Relaxed structures from a DFT study of PhSH adsorbed on Si(100)-(2×1), with one Cl on each dimer atom

They can include metastable forms and reference structures, such as a clean host or a free molecule. Learned potentials proposed many of the starting structures, and made any amorphous part.

A slab (C6Cl8H22SSi56), relaxed in r2SCAN+rVV10 with the first 32 atoms held:
93
Lattice="10.8715 0 0 0 10.8715 0 0 0 32" pbc="T T F"
H 0.805 0.805 5.004
H 6.24 0.804 5
H 1.913 1.913 5.004
H 7.35 1.914 5
H 3.523 3.523 5.004
H 8.958 3.522 5
H 4.63 4.63 5.004
H 10.068 4.632 5
H 0.804 6.24 5
H 6.241 6.241 5.004
H 7.348 7.348 5.004
H 1.914 7.35 5
H 3.522 8.958 5
H 8.959 8.959 5.004
H 4.632 10.068 5
H 10.066 10.066 5.004
Si 0 0 5.927
Si 5.436 0 5.927
Si 2.718 2.718 5.927
Si 8.154 2.718 5.927
Si 0 5.436 5.927
Si 5.436 5.436 5.927
Si 2.718 8.154 5.927
Si 8.154 8.154 5.927
Si 4.077 1.359 7.286
Si 9.513 1.359 7.286
Si 1.359 4.077 7.286
Si 6.795 4.077 7.286
Si 4.077 6.795 7.286
Si 9.513 6.795 7.286
Si 1.359 9.513 7.286
Si 6.795 9.513 7.286
Si 8.132 0.022 8.643
Si 5.458 2.696 8.643
Si 10.85 2.739 8.642
Si 8.176 5.414 8.642
Si 2.697 5.457 8.643
Si 0.021 8.133 8.643
Si 5.414 8.176 8.642
Si 2.74 10.85 8.643
Si 1.358 1.358 9.921
Si 4.077 4.075 9.923
Si 6.795 6.795 9.92
Si 9.511 9.514 9.923
Si 6.795 1.358 10.079
Si 9.512 4.075 10.076
Si 1.359 6.795 10.076
Si 4.078 9.513 10.077
Si -0.001 0.001 11.245
Si 2.719 2.714 11.244
Si 5.438 5.435 11.243
Si 8.151 8.154 11.243
Si 5.436 -0.001 11.477
Si 8.154 2.717 11.476
Si 10.87 5.435 11.47
Si 2.718 8.155 11.471
Si 9.578 1.292 12.73
Si 4.009 1.421 12.73
Si 1.422 4.008 12.72
Si 6.73 4.142 12.727
Si 4.144 6.732 12.719
Si 9.445 6.859 12.719
Si 6.86 9.447 12.729
Si 1.293 9.578 12.722
Si 2.213 0.498 13.945
Si 0.506 2.214 13.94
Si 4.931 3.223 13.937
Si 3.221 4.933 13.923
Si 7.652 5.94 13.938
Si 5.939 7.647 13.94
Si 10.372 8.649 13.935
Si 8.663 10.361 13.94
Cl 0.012 2.726 15.876
Cl 5.42 2.736 15.879
Cl 2.7 5.446 15.85
Cl 8.163 5.461 15.875
Cl 5.427 8.136 15.875
Cl 10.869 8.144 15.861
Cl 2.699 10.855 15.877
Cl 8.171 10.852 15.88
H 3.353 6.711 18.507
H 1.526 5.25 18.576
H 10.031 4.603 18.7
C 10.306 5.642 18.845
C 0.773 6.004 18.77
S 2.811 7.895 18.831
C 1.143 7.339 18.946
C 9.328 6.593 19.107
H 8.286 6.305 19.164
C 0.161 8.296 19.212
C 9.7 7.919 19.294
H 0.442 9.335 19.343
H 8.947 8.672 19.497

A slab (C6Cl8H22SSi56), relaxed in r2SCAN+rVV10 with the first 32 atoms held:
93
Lattice="10.8715 0 0 0 10.8715 0 0 0 32" pbc="T T F"
H 0.805 0.805 5.004
H 6.24 0.804 5
H 1.913 1.913 5.004
H 7.35 1.914 5
H 3.523 3.523 5.004
H 8.958 3.522 5
H 4.63 4.63 5.004
H 10.068 4.632 5
H 0.804 6.24 5
H 6.241 6.241 5.004
H 7.348 7.348 5.004
H 1.914 7.35 5
H 3.522 8.958 5
H 8.959 8.959 5.004
H 4.632 10.068 5
H 10.066 10.066 5.004
Si 0 0 5.927
Si 5.436 0 5.927
Si 2.718 2.718 5.927
Si 8.154 2.718 5.927
Si 0 5.436 5.927
Si 5.436 5.436 5.927
Si 2.718 8.154 5.927
Si 8.154 8.154 5.927
Si 4.077 1.359 7.286
Si 9.513 1.359 7.286
Si 1.359 4.077 7.286
Si 6.795 4.077 7.286
Si 4.077 6.795 7.286
Si 9.513 6.795 7.286
Si 1.359 9.513 7.286
Si 6.795 9.513 7.286
Si 8.131 0.023 8.643
Si 5.458 2.696 8.643
Si 10.85 2.74 8.642
Si 8.175 5.414 8.642
Si 2.697 5.457 8.643
Si 0.021 8.133 8.643
Si 5.414 8.176 8.642
Si 2.74 10.85 8.643
Si 1.359 1.359 9.921
Si 4.077 4.076 9.924
Si 6.794 6.795 9.92
Si 9.511 9.514 9.923
Si 6.794 1.359 10.079
Si 9.511 4.075 10.076
Si 1.359 6.795 10.076
Si 4.078 9.514 10.076
Si -0.001 0.003 11.244
Si 2.718 2.715 11.245
Si 5.437 5.436 11.244
Si 8.15 8.154 11.243
Si 5.435 0 11.477
Si 8.154 2.718 11.477
Si 10.87 5.435 11.47
Si 2.718 8.156 11.471
Si 9.578 1.293 12.73
Si 4.009 1.423 12.731
Si 1.422 4.01 12.721
Si 6.73 4.143 12.728
Si 4.144 6.733 12.721
Si 9.445 6.859 12.717
Si 6.86 9.447 12.729
Si 1.294 9.58 12.719
Si 2.213 0.498 13.945
Si 0.506 2.214 13.941
Si 4.93 3.224 13.938
Si 3.22 4.935 13.926
Si 7.653 5.941 13.938
Si 5.939 7.649 13.941
Si 10.374 8.65 13.93
Si 8.664 10.361 13.939
Cl 0.01 2.724 15.877
Cl 5.42 2.735 15.879
Cl 2.699 5.446 15.855
Cl 8.164 5.464 15.875
Cl 0.005 8.144 15.852
Cl 5.429 8.14 15.876
Cl 8.176 10.845 15.882
Cl 2.701 10.851 15.876
H 3.355 6.811 18.471
H 1.482 5.405 18.586
H 9.966 4.84 18.703
C 10.275 5.87 18.838
C 0.754 6.186 18.767
S 2.856 8.006 18.823
C 1.168 7.509 18.93
H 8.276 6.606 19.131
C 9.328 6.858 19.08
C 0.218 8.502 19.18
C 9.744 8.172 19.255
H 0.533 9.533 19.3
H 9.016 8.953 19.443

A slab (C6Cl8H22SSi56), relaxed in r2SCAN+rVV10 with the first 32 atoms held:
93
Lattice="10.8715 0 0 0 10.8715 0 0 0 32" pbc="T T F"
H 0.805 0.805 5.004
H 6.24 0.804 5
H 1.913 1.913 5.004
H 7.35 1.914 5
H 3.523 3.523 5.004
H 8.958 3.522 5
H 4.63 4.63 5.004
H 10.068 4.632 5
H 0.804 6.24 5
H 6.241 6.241 5.004
H 7.348 7.348 5.004
H 1.914 7.35 5
H 3.522 8.958 5
H 8.959 8.959 5.004
H 4.632 10.068 5
H 10.066 10.066 5.004
Si 0 0 5.927
Si 5.436 0 5.927
Si 2.718 2.718 5.927
Si 8.154 2.718 5.927
Si 0 5.436 5.927
Si 5.436 5.436 5.927
Si 2.718 8.154 5.927
Si 8.154 8.154 5.927
Si 4.077 1.359 7.286
Si 9.513 1.359 7.286
Si 1.359 4.077 7.286
Si 6.795 4.077 7.286
Si 4.077 6.795 7.286
Si 9.513 6.795 7.286
Si 1.359 9.513 7.286
Si 6.795 9.513 7.286
Si 8.132 0.022 8.643
Si 5.458 2.696 8.642
Si 10.85 2.74 8.643
Si 8.176 5.414 8.642
Si 2.697 5.457 8.643
Si 0.022 8.132 8.642
Si 5.415 8.176 8.643
Si 2.74 10.85 8.642
Si 1.359 1.359 9.922
Si 4.078 4.076 9.922
Si 6.796 6.795 9.921
Si 9.514 9.513 9.922
Si 6.795 1.361 10.078
Si 9.512 4.077 10.078
Si 1.358 6.795 10.076
Si 4.077 9.514 10.076
Si 0 0.001 11.245
Si 2.718 2.716 11.244
Si 5.439 5.434 11.242
Si 8.156 8.153 11.243
Si 5.435 0.003 11.473
Si 8.153 2.72 11.478
Si 10.87 5.436 11.474
Si 2.717 8.156 11.47
Si 9.579 1.294 12.728
Si 4.013 1.427 12.729
Si 1.425 4.012 12.721
Si 6.728 4.143 12.731
Si 4.141 6.728 12.715
Si 9.447 6.86 12.727
Si 6.863 9.45 12.72
Si 1.294 9.579 12.724
Si 2.215 0.503 13.938
Si 0.506 2.217 13.939
Si 4.927 3.227 13.943
Si 3.216 4.939 13.935
Si 7.647 5.944 13.941
Si 5.936 7.654 13.923
Si 10.372 8.655 13.94
Si 8.66 10.365 13.938
Cl 5.407 8.168 15.848
Cl 0.011 2.719 15.875
Cl 5.418 2.737 15.88
Cl 2.709 5.451 15.857
Cl 8.136 5.463 15.885
Cl 0.014 8.158 15.871
Cl 2.706 10.869 15.876
Cl 8.16 10.859 15.875
H 6.026 6.732 18.449
H 4.444 8.459 18.669
C 3.586 7.814 18.817
H 2.187 9.431 18.769
S 5.336 5.655 18.855
C 2.311 8.361 18.881
C 3.761 6.436 18.953
C 1.202 7.549 19.092
H 0.211 7.982 19.145
C 2.648 5.62 19.169
C 1.38 6.178 19.239
H 2.777 4.548 19.266
H 0.525 5.533 19.405

A slab (C6Cl8H22SSi56), relaxed in r2SCAN+rVV10 with the first 32 atoms held:
93
Lattice="10.8715 0 0 0 10.8715 0 0 0 32" pbc="T T F"
H 0.805 0.805 5.004
H 6.24 0.804 5
H 1.913 1.913 5.004
H 7.35 1.914 5
H 3.523 3.523 5.004
H 8.958 3.522 5
H 4.63 4.63 5.004
H 10.068 4.632 5
H 0.804 6.24 5
H 6.241 6.241 5.004
H 7.348 7.348 5.004
H 1.914 7.35 5
H 3.522 8.958 5
H 8.959 8.959 5.004
H 4.632 10.068 5
H 10.066 10.066 5.004
Si 0 0 5.927
Si 5.436 0 5.927
Si 2.718 2.718 5.927
Si 8.154 2.718 5.927
Si 0 5.436 5.927
Si 5.436 5.436 5.927
Si 2.718 8.154 5.927
Si 8.154 8.154 5.927
Si 4.077 1.359 7.286
Si 9.513 1.359 7.286
Si 1.359 4.077 7.286
Si 6.795 4.077 7.286
Si 4.077 6.795 7.286
Si 9.513 6.795 7.286
Si 1.359 9.513 7.286
Si 6.795 9.513 7.286
Si 8.132 0.022 8.642
Si 5.458 2.696 8.643
Si 10.85 2.74 8.642
Si 8.175 5.415 8.643
Si 2.696 5.458 8.642
Si 0.022 8.133 8.643
Si 5.414 8.176 8.642
Si 2.74 10.85 8.643
Si 1.359 1.36 9.921
Si 4.077 4.077 9.921
Si 6.793 6.796 9.921
Si 9.512 9.515 9.922
Si 6.795 1.358 10.078
Si 9.513 4.076 10.075
Si 1.361 6.795 10.076
Si 4.079 9.513 10.077
Si 0 0.003 11.243
Si 2.719 2.718 11.243
Si 5.434 5.437 11.243
Si 8.151 8.156 11.241
Si 8.155 2.716 11.473
Si 0.002 5.435 11.469
Si 2.721 8.154 11.473
Si 5.437 10.87 11.476
Si 9.578 1.293 12.728
Si 4.011 1.425 12.726
Si 1.425 4.011 12.722
Si 6.729 4.142 12.719
Si 4.143 6.73 12.728
Si 9.448 6.861 12.713
Si 6.863 9.447 12.73
Si 1.294 9.579 12.718
Si 2.212 0.503 13.935
Si 0.504 2.217 13.937
Si 4.932 3.225 13.935
Si 3.219 4.934 13.939
Si 7.656 5.936 13.927
Si 5.945 7.646 13.939
Si 10.374 8.652 13.929
Si 8.664 10.363 13.941
Cl 0.017 8.125 15.848
Cl 2.708 0.003 15.872
Cl 0.019 2.732 15.871
Cl 5.433 2.729 15.872
Cl 2.71 5.421 15.873
Cl 8.182 5.429 15.852
Cl 5.456 8.13 15.884
Cl 8.177 10.853 15.88
H 7.464 7.065 18.574
S 8.448 7.936 18.841
H 8.502 4.996 18.908
C 9.517 5.376 18.943
C 9.748 6.752 18.938
H 10.393 3.426 18.997
C 10.586 4.493 18.996
C 0.187 7.229 19.01
H 0.373 8.297 19.009
H 1.851 4.27 19.09
C 1.021 4.965 19.055
C 1.248 6.337 19.068
H 2.26 6.721 19.119
